Relaxed surfaces of NbNi4 (I4/m)

Miller indices refer to the conventional cell with roughly a = 5.7 Å, c = 3.6 Å. A slab's termination, or an adsorbate's site, needn't be the most stable one. Unless it was free, the lattice is the bulk crystal's, which may come from another functional.

A (121) slab (6 Nb and 24 Ni atoms), relaxed in r2SCAN:
30
Lattice="4.4377 0 0 2.1345 6.3558 0 0 0 25.271" pbc="T T F"
Ni 1.477 2.654 7.422
Nb 3.736 1.359 7.478
Ni 3.656 3.914 7.453
Ni 5.905 5.131 7.483
Ni 1.54 0.028 7.553
Ni 2.965 0.078 9.537
Ni 0.779 1.286 9.483
Ni 2.958 2.546 9.521
Nb 5.147 3.853 9.504
Ni 2.921 5.133 9.492
Ni 2.206 1.299 11.556
Ni 4.365 2.553 11.593
Ni 2.21 3.787 11.582
Ni 4.363 5.054 11.626
Nb 2.139 6.352 11.606
Ni 3.632 3.804 13.645
Ni 3.655 1.204 13.715
Nb 1.418 2.506 13.665
Ni 5.785 5.072 13.689
Ni 3.63 6.306 13.678
Ni 2.896 2.425 15.733
Ni 0.644 1.216 15.788
Ni 5.075 3.725 15.779
Nb 2.848 5.005 15.767
Ni 5.037 6.312 15.75
Ni 4.32 2.474 17.718
Nb 2.125 1.143 17.793
Ni 2.091 3.728 17.788
Ni 4.339 4.945 17.818
Ni 6.519 6.204 17.849

A (110) slab (4 Nb and 16 Ni atoms), relaxed in r2SCAN:
20
Lattice="3.5538 0 0 1.7769 4.0664 0 0 0 30.2486" pbc="T T F"
Ni 3.554 0.945 7.533
Ni 1.777 2.463 8.263
Nb 3.554 4.047 9.001
Ni 3.554 1.639 9.897
Ni 1.777 3.207 10.689
Ni 1.777 0.837 11.443
Ni 3.554 2.413 12.231
Nb 1.777 4.061 13.096
Ni 1.777 1.626 13.945
Ni 3.554 3.205 14.721
Ni 3.554 0.861 15.527
Ni 1.777 2.441 16.304
Nb 1.777 0.005 17.152
Ni 3.554 1.653 18.017
Ni 1.777 3.23 18.806
Ni 1.777 0.859 19.56
Ni 3.554 2.427 20.352
Nb 3.554 0.02 21.247
Ni 1.777 1.603 21.985
Ni 3.554 3.121 22.715

A (231) slab (8 Nb and 32 Ni atoms), relaxed in r2SCAN:
40
Lattice="4.4377 0 0 -0.8802 9.1003 0 0 0 26.1285" pbc="T T F"
Ni 3.592 2.725 7.509
Ni 1.456 1.524 7.732
Nb 3.732 0.326 8.067
Ni 0.656 8.168 8.436
Ni 2.894 6.943 8.633
Ni 0.639 5.79 8.864
Ni 2.916 4.532 9.066
Nb 0.75 3.286 9.354
Ni 2.959 2.009 9.753
Ni 0.788 0.766 10.025
Ni 2.088 8.689 10.349
Ni -0.097 7.417 10.598
Nb 2.118 6.162 10.88
Ni -0.08 4.919 11.183
Ni 2.198 3.674 11.441
Ni -0.062 2.491 11.722
Ni 2.223 1.255 12.016
Nb 0.017 0 12.366
Ni 1.356 7.84 12.694
Ni 3.633 6.598 12.925
Ni 1.348 5.416 13.203
Ni 3.624 4.174 13.434
Nb 1.406 2.913 13.762
Ni 3.638 1.658 14.113
Ni 1.485 0.422 14.406
Ni 2.783 8.339 14.688
Ni 0.623 7.094 14.945
Nb 2.862 5.851 15.249
Ni 0.64 4.597 15.531
Ni 2.893 3.324 15.78
Ni 0.635 2.148 16.103
Ni 2.902 0.904 16.375
Nb -0.207 8.727 16.774
Ni 2.064 7.482 17.063
Ni -0.096 6.224 17.265
Ni 2.086 5.07 17.495
Ni -0.113 3.846 17.692
Nb 2.129 2.587 18.061
Ni -0.033 1.389 18.396
Ni 2.269 0.189 18.62

A (310) slab (6 Nb and 24 Ni atoms), relaxed in r2SCAN:
30
Lattice="3.5538 0 0 1.7769 9.0928 0 0 0 23.9462" pbc="T T F"
Nb 3.554 7.314 7.442
Ni 1.777 1.722 7.538
Ni 3.554 3.656 7.451
Ni 1.777 5.496 7.499
Ni 3.554 0.004 7.607
Ni 3.554 1.773 9.219
Nb 1.777 3.621 9.209
Ni 3.554 5.52 9.241
Ni 1.777 7.267 9.236
Ni 1.777 0.005 9.263
Ni 1.777 5.484 11.011
Ni 3.554 7.25 11.023
Nb 0 0.002 11.111
Ni 1.777 1.85 11.098
Ni 3.554 3.604 11.082
Ni 1.777 3.605 12.848
Nb 3.554 5.454 12.836
Ni 3.554 1.852 12.864
Ni 1.777 7.299 12.923
Ni 3.554 9.065 12.935
Nb 1.777 1.835 14.737
Ni 3.554 3.682 14.727
Ni 1.777 5.45 14.683
Ni 3.554 7.281 14.711
Ni 1.777 9.028 14.706
Ni 3.554 5.452 16.34
Ni 1.777 3.733 16.408
Ni 3.554 9.053 16.448
Ni 3.554 1.799 16.496
Nb 1.777 7.234 16.504
